Relaxed surfaces of Pr4N2Se3 (C2/c)

Miller indices refer to the conventional cell with roughly a = 13.1 Å, b = 10.2 Å, c = 6.5 Å, beta = 90.1°. A slab's termination, or an adsorbate's site, needn't be the most stable one. Unless it was free, the lattice is the bulk crystal's, which may come from another functional.

A (100) slab (8 N, 16 Pr and 12 Se atoms), relaxed in r2SCAN:
36
Lattice="6.5383 0 0 0 10.3088 0 0 0 28.8166" pbc="T T F"
Se 4.95 6.178 7.863
Se 6.505 1.48 9.252
Pr 6.32 8.365 9.441
Se 3.007 9.029 9.409
Pr 3.046 1.769 9.568
Pr 5.971 4.372 9.845
Pr 2.876 6.099 10.019
N 3.718 3.88 10.437
N 0.606 6.406 10.496
N 2.734 1.3 11.738
N 5.957 9.014 11.667
Pr 0.449 0.811 12.206
Pr 3.729 9.47 12.272
Pr 3.458 3.315 12.729
Pr 0.192 7.017 12.723
Se 0.146 3.8 12.863
Se 3.51 6.501 12.897
Se 4.902 1.011 14.412
Se 1.586 9.298 14.405
Se 2.978 3.808 15.919
Se 6.342 6.509 15.953
Pr 6.297 3.292 16.094
Pr 3.03 6.994 16.087
Pr 2.759 0.839 16.544
Pr 6.039 9.497 16.611
N 0.531 1.295 17.149
N 3.755 9.009 17.079
N 5.882 3.903 18.32
N 2.77 6.429 18.38
Pr 3.612 4.21 18.797
Pr 0.517 5.937 18.971
Pr 3.442 8.54 19.249
Se 3.482 1.28 19.408
Pr 0.168 1.944 19.375
Se 6.522 8.829 19.565
Se 1.538 4.131 20.954

A (100) slab with CO added as an adsorbate (1 C, 8 N, 1 O, 16 Pr and 12 Se atoms), relaxed in r2SCAN with the first 27 atoms held:
38
Lattice="6.5383 0 0 0 10.3088 0 0 0 28.8166" pbc="T T F"
Se 4.95 6.178 6.613
Se 6.505 1.48 8.002
Pr 6.32 8.365 8.191
Se 3.007 9.029 8.159
Pr 3.046 1.769 8.318
Pr 5.971 4.372 8.595
Pr 2.876 6.099 8.769
N 3.718 3.88 9.187
N 0.606 6.406 9.246
N 5.957 9.014 10.417
N 2.734 1.3 10.488
Pr 0.449 0.811 10.956
Pr 3.729 9.47 11.022
Pr 3.458 3.315 11.479
Pr 0.192 7.017 11.473
Se 0.146 3.8 11.613
Se 3.51 6.501 11.647
Se 4.902 1.011 13.162
Se 1.586 9.298 13.155
Se 2.978 3.808 14.669
Se 6.342 6.509 14.703
Pr 6.297 3.292 14.844
Pr 3.03 6.994 14.837
Pr 2.759 0.839 15.294
Pr 6.039 9.497 15.361
N 3.755 9.009 15.829
N 0.531 1.295 15.899
N 5.911 3.893 17.08
N 2.734 6.437 17.125
Pr 3.634 4.226 17.584
Pr 0.493 5.946 17.724
Pr 3.432 8.538 18.005
Pr 0.197 1.934 18.113
Se 3.471 1.291 18.164
Se 0.003 8.856 18.301
Se 1.558 4.182 19.756
C 4.043 5.807 19.775
O 3.977 6.633 20.559
